Relaxed structures from a DFT study of interstitial Ni at the P core of the 30° Shockley partial in GaP (F-43m)

They can include metastable forms and reference structures, such as a clean host or a free molecule. Learned potentials proposed many of the starting structures, and made any amorphous part.

The defect in the dipole's cell (Ga288NiP288, charge -2), relaxed in r2SCAN:
577
Lattice="20.6184 -18.908 0.9328 19.5518 18.908 -0.8187 0 0 15.4207" pbc="T T T"
P 12.019 9.045 -0.344
Ga 27.628 9.866 -0.271
P 16.53 5.89 -0.176
Ga 25.444 6.688 -0.195
P 18.742 9.033 -0.155
P 25.418 9.046 -0.197
Ga 14.261 9.823 -0.224
P 14.286 12.19 -0.197
P 21.074 2.745 -0.068
Ga 16.585 3.527 -0.11
Ga 23.288 3.536 -0.092
P 23.227 5.895 -0.144
Ga 18.76 6.672 -0.144
Ga 20.971 9.82 -0.148
P 20.98 12.18 -0.112
Ga 16.529 12.969 -0.124
Ga 23.206 12.973 -0.138
P 23.242 15.33 -0.062
P 16.591 15.33 -0.039
Ga 18.834 16.13 -0.012
P 12.308 -0.43 0.134
Ga 14.504 0.379 0.064
Ga 25.827 -2.746 0.228
Ga 12.435 -2.774 0.278
P 30.425 -3.45 0.388
Ga 10.269 -5.877 0.459
Ga 30.408 -5.839 0.479
P 10.226 -3.52 0.473
P 8.065 -6.7 0.58
Ga 5.918 -2.787 0.706
Ga 32.693 -2.703 0.827
P 6.076 -0.426 0.855
Ga 3.887 0.399 0.923
P 39.623 -0.41 1.07
Ga 37.429 0.395 1.124
P 32.864 -0.356 1.231
P 4.084 2.763 1.152
Ga 6.365 3.523 1.224
P 6.389 5.899 1.314
Ga 33.163 3.604 1.442
P 33.201 5.953 1.476
Ga 8.639 6.658 1.496
P 30.951 2.889 1.608
Ga 28.76 6.743 1.61
P 28.743 9.087 1.632
Ga 10.895 9.857 1.557
P 11.004 2.701 1.667
P 13.162 5.883 1.662
P 26.561 5.908 1.723
Ga 15.396 6.672 1.738
P 15.387 9.038 1.717
Ga 24.305 9.824 1.742
P 17.726 2.745 1.838
P 24.408 2.75 1.838
Ga 13.221 3.512 1.763
Ga 19.946 3.529 1.848
Ga 26.615 3.546 1.775
P 19.886 5.889 1.791
Ga 22.109 6.675 1.784
P 22.083 9.034 1.776
Ga 17.622 9.82 1.77
P 17.64 12.183 1.805
P 24.303 12.178 1.778
Ga 19.873 12.973 1.824
P 28.886 -0.391 1.88
Ga 24.536 0.39 1.934
P 19.925 15.334 1.905
Ga 22.159 16.137 1.888
P 15.649 -0.405 1.998
P 22.327 -0.403 1.969
Ga 11.116 0.344 2.034
Ga 17.852 0.387 1.968
P 18.007 -16.144 2.122
Ga 20.234 -15.348 2.091
P 20.235 -3.545 2.102
Ga 15.759 -2.761 2.12
Ga 22.457 -2.761 2.106
P 20.297 -12.986 2.164
Ga 15.864 -12.181 2.22
Ga 22.531 -12.201 2.175
P 15.869 -9.826 2.242
P 22.551 -9.837 2.201
Ga 24.788 -9.057 2.244
Ga 18.089 -9.044 2.201
P 18.069 -6.687 2.182
P 24.779 -6.692 2.217
Ga 20.29 -5.903 2.168
P 13.556 -3.558 2.203
P 26.973 -3.537 2.196
Ga 29.204 -2.71 2.237
Ga 30.937 0.63 2.24
Ga 13.605 -5.909 2.252
Ga 27.015 -5.9 2.287
P 29.28 -9.864 2.389
Ga 11.412 -9.04 2.35
P 11.389 -6.688 2.364
P 31.533 -6.668 2.442
Ga 6.969 -5.934 2.537
Ga 9.176 -2.75 2.485
P 6.983 -3.595 2.609
Ga 33.785 -5.913 2.653
P 33.837 -3.55 2.737
Ga 36.103 -2.779 2.829
P 2.757 -0.4 2.843
Ga 7.209 0.383 2.805
Ga 0.554 0.398 2.903
P 36.329 -0.42 3.033
P 9.27 -0.527 3.103
Ga 34.139 0.361 3.129
P 7.473 2.733 3.166
P 34.245 2.751 3.325
Ga 32.095 6.734 3.417
Ga 9.762 3.437 3.494
Ga 29.885 3.702 3.546
P 9.768 5.836 3.458
P 29.857 6.025 3.538
P 12.014 9.04 3.512
Ga 12.007 6.656 3.56
Ga 14.256 9.824 3.632
Ga 27.634 9.838 3.584
P 14.379 2.724 3.716
P 27.727 2.76 3.695
P 16.532 5.888 3.681
P 23.23 5.892 3.709
Ga 18.761 6.672 3.713
Ga 25.447 6.685 3.658
P 18.742 9.033 3.7
P 25.418 9.04 3.658
Ga 20.97 9.821 3.708
P 14.278 12.194 3.66
P 20.979 12.181 3.743
Ga 16.522 12.97 3.735
Ga 23.205 12.975 3.719
Ga 27.802 0.376 3.823
P 21.077 2.744 3.784
Ga 16.595 3.527 3.753
Ga 23.289 3.532 3.76
P 16.576 15.332 3.825
P 23.243 15.334 3.797
Ga 18.819 16.132 3.845
P 19.002 -0.402 3.896
P 25.608 -0.404 3.899
Ga 14.541 0.363 3.934
Ga 21.206 0.386 3.883
P 21.334 -16.141 4.01
Ga 23.581 -15.353 4.015
P 16.899 -3.549 4.044
Ga 19.109 -2.759 4.018
P 12.35 -0.421 3.993
Ga 16.902 -15.35 4.065
P 16.962 -12.986 4.131
P 23.644 -12.986 4.102
Ga 19.186 -12.198 4.099
P 19.201 -9.836 4.124
Ga 21.429 -9.051 4.124
P 21.414 -6.691 4.104
Ga 16.95 -5.905 4.109
Ga 23.644 -5.91 4.129
P 23.59 -3.55 4.056
Ga 12.449 -2.773 4.142
Ga 25.818 -2.755 4.089
Ga 25.89 -12.208 4.164
P 25.916 -9.835 4.186
Ga 14.757 -9.047 4.178
P 14.736 -6.696 4.164
P 28.17 -6.668 4.241
P 30.438 -3.446 4.238
P 12.54 -9.831 4.251
Ga 28.16 -9.049 4.29
Ga 10.301 -5.954 4.342
Ga 30.411 -5.835 4.332
P 8.076 -6.726 4.439
P 10.271 -3.622 4.371
Ga 5.916 -2.768 4.561
Ga 32.727 -2.734 4.669
P 6.041 -0.4 4.717
Ga 31.003 0.627 4.72
Ga 3.857 0.401 4.801
P 39.587 -0.406 4.927
Ga 37.384 0.396 4.999
P 4.068 2.767 5.013
P 33.049 -0.413 5.074
Ga 6.336 3.538 5.077
P 6.385 5.906 5.173
Ga 33.182 3.61 5.272
P 33.207 5.956 5.324
Ga 8.64 6.657 5.346
P 30.985 2.872 5.424
Ga 10.891 9.857 5.412
P 10.94 2.651 5.492
P 13.148 5.861 5.514
Ga 28.755 6.738 5.493
P 28.746 9.077 5.5
Ga 13.185 3.482 5.594
Ga 26.607 3.546 5.612
P 19.89 5.889 5.646
P 26.556 5.905 5.58
Ga 15.387 6.659 5.591
Ga 22.111 6.673 5.637
P 15.38 9.027 5.57
P 22.081 9.03 5.631
Ga 17.617 9.812 5.624
Ga 24.303 9.814 5.596
P 24.294 12.167 5.633
P 29.062 -0.34 5.727
P 17.742 2.745 5.694
P 24.401 2.748 5.694
Ga 19.958 3.531 5.704
P 17.636 12.175 5.658
Ga 19.868 12.967 5.678
Ga 22.143 16.135 5.739
P 15.718 -0.413 5.84
P 22.309 -0.406 5.834
Ga 17.903 0.388 5.818
Ga 24.507 0.388 5.812
P 19.914 15.328 5.756
Ga 20.224 -15.346 5.947
Ga 11.152 0.306 5.924
P 17.994 -16.142 5.98
P 20.292 -12.983 6.02
Ga 22.527 -12.197 6.029
P 18.069 -6.688 6.038
Ga 20.29 -5.905 6.024
P 13.594 -3.578 6.042
P 20.234 -3.547 5.959
P 26.994 -3.518 6.049
Ga 15.791 -2.77 5.973
Ga 22.454 -2.763 5.963
Ga 15.869 -12.18 6.072
P 15.871 -9.827 6.097
P 22.55 -9.832 6.056
Ga 18.09 -9.045 6.056
Ga 24.789 -9.05 6.102
P 24.785 -6.683 6.073
Ga 13.628 -5.93 6.104
Ga 27.023 -5.885 6.141
Ga 29.232 -2.677 6.086
P 29.278 -9.865 6.244
Ga 11.433 -9.102 6.206
P 11.434 -6.772 6.214
P 31.528 -6.668 6.299
Ga 6.96 -5.96 6.384
Ga 9.181 -2.903 6.359
Ga 33.779 -5.911 6.516
P 6.956 -3.618 6.464
P 33.822 -3.547 6.614
Ga 36.083 -2.767 6.693
P 2.711 -0.403 6.694
Ga 0.527 0.403 6.748
Ga 7.068 0.382 6.708
P 36.257 -0.402 6.919
P 9.159 -0.614 7.039
Ga 34.05 0.423 7.045
P 7.454 2.723 7.018
P 34.228 2.789 7.192
Ga 9.758 3.435 7.34
P 9.763 5.832 7.309
Ga 32.097 6.708 7.28
Ga 29.891 3.592 7.384
P 29.874 5.947 7.387
Ga 12.004 6.652 7.412
P 12.012 9.037 7.364
Ga 27.627 9.837 7.439
P 27.708 2.773 7.543
P 16.533 5.891 7.534
Ga 25.443 6.677 7.516
P 25.415 9.032 7.513
Ga 14.255 9.817 7.486
P 14.281 12.185 7.512
Ga 27.876 0.42 7.62
P 14.375 2.731 7.553
P 21.08 2.743 7.643
Ga 16.596 3.53 7.597
Ga 23.292 3.533 7.619
P 23.227 5.891 7.566
Ga 18.763 6.672 7.566
P 18.74 9.032 7.555
Ga 20.968 9.817 7.562
P 20.971 12.176 7.598
Ga 16.522 12.966 7.586
Ga 23.196 12.966 7.573
P 23.217 15.322 7.648
P 25.663 -0.393 7.73
Ga 14.617 0.379 7.746
P 16.579 15.327 7.67
Ga 18.818 16.129 7.698
P 12.458 -0.448 7.79
P 19.005 -0.404 7.767
Ga 21.204 0.385 7.752
P 21.326 -16.138 7.863
Ga 16.896 -15.343 7.926
Ga 23.571 -15.343 7.875
P 16.906 -3.554 7.908
P 23.596 -3.542 7.91
Ga 19.115 -2.761 7.878
Ga 25.825 -2.746 7.939
P 16.958 -12.98 7.99
P 23.638 -12.98 7.958
Ga 19.182 -12.194 7.955
Ga 25.887 -12.211 8.027
P 19.2 -9.832 7.982
P 25.914 -9.838 8.043
Ga 14.756 -9.057 8.038
Ga 21.429 -9.048 7.98
P 14.741 -6.704 8.028
P 21.415 -6.686 7.96
Ga 16.954 -5.91 7.97
Ga 23.646 -5.903 7.984
Ga 12.495 -2.809 7.976
P 12.543 -9.856 8.125
Ga 28.157 -9.048 8.144
P 28.166 -6.668 8.096
P 30.424 -3.448 8.098
Ga 10.327 -6.06 8.162
Ga 30.407 -5.836 8.19
P 10.349 -3.751 8.169
P 8.075 -6.734 8.288
Ga 5.879 -2.78 8.414
Ga 32.693 -2.702 8.538
P 5.919 -0.41 8.587
Ga 3.765 0.414 8.658
P 39.593 -0.41 8.775
Ga 37.407 0.397 8.831
P 32.867 -0.355 8.941
P 4.052 2.769 8.869
Ga 6.337 3.516 8.946
P 6.382 5.892 9.032
Ga 33.163 3.604 9.158
P 33.2 5.952 9.198
Ga 8.636 6.658 9.198
P 9.217 -0.62 9.334
P 10.982 2.688 9.328
P 30.951 2.888 9.321
Ga 28.76 6.732 9.322
P 28.747 9.074 9.344
Ga 10.892 9.854 9.266
Ga 13.21 3.515 9.442
P 13.16 5.883 9.366
P 26.56 5.902 9.436
Ga 15.396 6.671 9.446
P 15.384 9.035 9.426
Ga 24.305 9.819 9.45
P 17.734 2.746 9.547
Ga 26.615 3.542 9.488
P 19.888 5.89 9.501
Ga 22.111 6.675 9.494
P 22.083 9.032 9.486
Ga 17.619 9.817 9.48
P 17.633 12.179 9.515
P 24.301 12.173 9.482
Ga 19.864 12.967 9.534
P 28.887 -0.39 9.593
P 24.408 2.748 9.551
Ga 19.952 3.532 9.557
P 19.906 15.327 9.614
Ga 22.133 16.131 9.597
P 15.702 -0.409 9.701
P 22.328 -0.403 9.689
Ga 11.315 0.356 9.663
Ga 17.891 0.389 9.68
Ga 24.537 0.389 9.65
P 17.994 -16.142 9.831
Ga 20.218 -15.342 9.8
P 20.237 -3.545 9.82
Ga 15.791 -2.766 9.829
Ga 22.458 -2.76 9.821
P 20.289 -12.981 9.874
Ga 15.864 -12.182 9.935
Ga 22.522 -12.194 9.886
P 22.547 -9.831 9.912
Ga 18.089 -9.045 9.916
P 18.07 -6.687 9.901
P 24.777 -6.687 9.929
Ga 20.292 -5.904 9.883
P 13.595 -3.576 9.909
P 26.972 -3.535 9.908
Ga 29.204 -2.709 9.949
P 15.869 -9.827 9.961
Ga 24.784 -9.051 9.957
Ga 13.625 -5.929 9.961
Ga 27.014 -5.898 9.998
Ga 9.215 -2.898 10.039
Ga 30.939 0.63 9.953
P 29.276 -9.865 10.095
Ga 11.431 -9.096 10.073
P 11.428 -6.763 10.089
P 31.531 -6.67 10.152
Ga 6.968 -5.947 10.233
P 6.981 -3.602 10.292
Ga 33.783 -5.914 10.363
P 33.834 -3.551 10.448
Ga 7.242 0.343 10.444
Ga 36.1 -2.78 10.542
P 2.672 -0.409 10.56
Ga 0.495 0.403 10.619
P 36.328 -0.421 10.749
Ga 34.139 0.36 10.845
P 7.503 2.692 10.858
P 34.244 2.75 11.041
Ga 32.095 6.736 11.146
Ga 9.784 3.448 11.19
P 9.769 5.842 11.15
P 12.015 9.041 11.22
Ga 29.886 3.703 11.261
P 29.858 6.026 11.254
Ga 12.01 6.657 11.268
Ga 14.256 9.825 11.343
Ga 27.634 9.843 11.29
P 14.366 2.74 11.41
P 27.728 2.761 11.409
P 16.533 5.892 11.389
P 23.23 5.892 11.42
Ga 18.762 6.673 11.422
Ga 25.447 6.687 11.368
P 18.742 9.033 11.409
P 25.419 9.042 11.367
Ga 20.97 9.819 11.417
P 14.278 12.194 11.371
Ga 16.521 12.97 11.447
Ga 23.201 12.97 11.424
Ga 27.803 0.377 11.537
P 21.075 2.745 11.497
Ga 16.59 3.531 11.453
Ga 23.288 3.533 11.472
P 20.977 12.178 11.45
P 16.575 15.331 11.538
P 23.237 15.326 11.491
P 12.373 -0.421 11.636
P 18.994 -0.4 11.627
P 25.609 -0.403 11.614
Ga 14.556 0.385 11.592
Ga 21.201 0.387 11.605
Ga 18.817 16.131 11.561
P 21.312 -16.138 11.717
Ga 23.555 -15.343 11.729
Ga 19.109 -2.757 11.737
Ga 16.899 -15.35 11.78
P 16.961 -12.985 11.847
P 23.634 -12.98 11.812
Ga 19.184 -12.197 11.813
P 19.201 -9.835 11.84
Ga 21.428 -9.05 11.838
P 21.413 -6.69 11.819
Ga 16.949 -5.902 11.828
Ga 23.644 -5.908 11.843
P 16.897 -3.545 11.77
P 23.59 -3.549 11.77
Ga 12.453 -2.781 11.816
Ga 25.818 -2.754 11.803
Ga 25.884 -12.206 11.879
P 25.913 -9.834 11.894
Ga 14.756 -9.042 11.899
P 14.734 -6.69 11.891
P 30.438 -3.447 11.949
P 12.54 -9.828 11.996
Ga 28.159 -9.052 12
P 28.17 -6.67 11.951
Ga 10.298 -5.945 12
Ga 30.411 -5.837 12.043
P 10.271 -3.606 11.998
P 8.075 -6.72 12.14
Ga 5.908 -2.78 12.256
Ga 32.727 -2.735 12.381
P 6.014 -0.418 12.35
Ga 31.005 0.627 12.434
Ga 3.835 0.398 12.46
P 39.579 -0.408 12.659
Ga 37.38 0.394 12.722
P 4.053 2.759 12.702
P 33.051 -0.415 12.789
Ga 6.329 3.499 12.768
P 6.382 5.883 12.867
Ga 33.183 3.611 12.989
P 33.208 5.957 13.046
Ga 8.634 6.644 13.044
P 30.986 2.872 13.138
Ga 10.892 9.853 13.122
P 9.102 -0.563 13.166
P 10.957 2.697 13.172
P 13.156 5.873 13.222
Ga 28.756 6.752 13.205
P 28.742 9.095 13.213
Ga 13.195 3.494 13.315
Ga 26.607 3.551 13.324
P 26.557 5.913 13.291
Ga 15.391 6.668 13.3
Ga 22.11 6.674 13.348
P 15.386 9.034 13.28
P 22.082 9.032 13.34
Ga 17.622 9.817 13.334
Ga 24.304 9.821 13.305
P 24.299 12.174 13.337
P 29.063 -0.341 13.439
P 17.726 2.747 13.402
P 24.401 2.751 13.406
Ga 19.947 3.529 13.413
P 19.887 5.889 13.357
P 17.642 12.179 13.368
Ga 19.875 12.97 13.388
Ga 22.163 16.135 13.447
Ga 17.852 0.389 13.536
Ga 24.505 0.391 13.526
P 19.929 15.331 13.466
P 15.643 -0.398 13.562
P 22.306 -0.405 13.551
Ga 11.235 0.268 13.561
P 17.993 -16.144 13.694
Ga 20.222 -15.347 13.662
P 20.292 -12.984 13.733
Ga 22.527 -12.197 13.744
Ga 20.289 -5.903 13.739
P 20.232 -3.545 13.676
Ga 15.761 -2.755 13.685
Ga 22.452 -2.761 13.677
Ga 15.869 -12.177 13.788
P 15.87 -9.823 13.815
P 22.552 -9.833 13.768
Ga 24.79 -9.05 13.812
Ga 18.09 -9.043 13.771
P 18.067 -6.686 13.756
P 24.786 -6.683 13.784
Ga 13.605 -5.901 13.817
P 13.556 -3.547 13.762
P 26.996 -3.519 13.76
Ga 29.233 -2.678 13.797
Ga 11.413 -9.037 13.929
P 11.39 -6.685 13.941
Ga 27.025 -5.887 13.852
Ga 9.159 -2.745 13.941
P 29.278 -9.874 13.952
P 31.529 -6.67 14.009
Ga 6.962 -5.937 14.086
Ni 9.152 1.486 14.062
Ga 33.78 -5.912 14.228
P 6.971 -3.599 14.155
P 33.824 -3.548 14.326
Ga 7.126 0.313 14.322
Ga 36.086 -2.769 14.407
P 2.76 -0.405 14.402
Ga 0.564 0.398 14.464
P 36.26 -0.404 14.641
P 7.436 2.731 14.698
Ga 34.053 0.42 14.761
P 34.233 2.785 14.904
P 9.773 5.857 15.018
Ga 32.089 6.732 14.99
Ga 9.843 3.501 15.12
Ga 29.891 3.599 15.094
P 29.873 5.956 15.097
Ga 12.017 6.662 15.123
Ga 27.878 0.423 15.329
P 14.36 2.735 15.277
P 27.709 2.776 15.253
P 25.666 -0.392 15.439
P 18.977 -0.401 15.476
Ga 21.184 0.386 15.461
P 21.339 -16.141 15.572
Ga 23.586 -15.354 15.582
Ga 16.901 -15.346 15.64
P 16.884 -3.544 15.618
P 23.598 -3.544 15.621
Ga 19.098 -2.758 15.589
P 16.962 -12.982 15.701
P 23.645 -12.988 15.666
Ga 19.186 -12.196 15.669
Ga 25.895 -12.218 15.726
P 19.204 -9.834 15.693
P 25.917 -9.843 15.749
Ga 14.749 -9.041 15.748
Ga 21.432 -9.049 15.692
P 14.724 -6.687 15.737
P 21.418 -6.688 15.671
Ga 16.94 -5.901 15.679
Ga 23.648 -5.905 15.695
P 12.53 -9.823 15.834
P 28.168 -6.673 15.806
Ga 28.16 -9.055 15.854
